Relaxed surfaces of Li3BO (R-3m)

Miller indices refer to the conventional cell with roughly a = 3.1 Å, c = 28.5 Å. A slab's termination, or an adsorbate's site, needn't be the most stable one. Unless it was free, the lattice is the bulk crystal's, which may come from another functional.

A (0001) slab (4 B, 12 Li and 4 O atoms), relaxed in r2SCAN with the first 9 atoms held:
20
Lattice="3.1828 0 0 -1.5914 2.7564 0 0 0 31.2124" pbc="T T F"
Li 1.591 0.919 12.403
B 0 0 13.646
B 0 1.838 13.647
Li 1.591 0.919 14.89
Li 0 1.838 16.323
O 1.591 0.919 16.963
Li 0 0 17.624
Li 1.591 0.919 18.961
O 0 0 19.622
Li 0 0 6.998
O 0 1.838 7.676
Li 1.591 0.919 8.32
Li 0 1.838 9.657
O 1.591 0.919 10.346
Li 0 0 10.954
Li 0 1.838 20.263
Li 0 0 21.701
B 1.591 0.919 22.942
B 0 1.838 22.943
Li 0 0 24.234
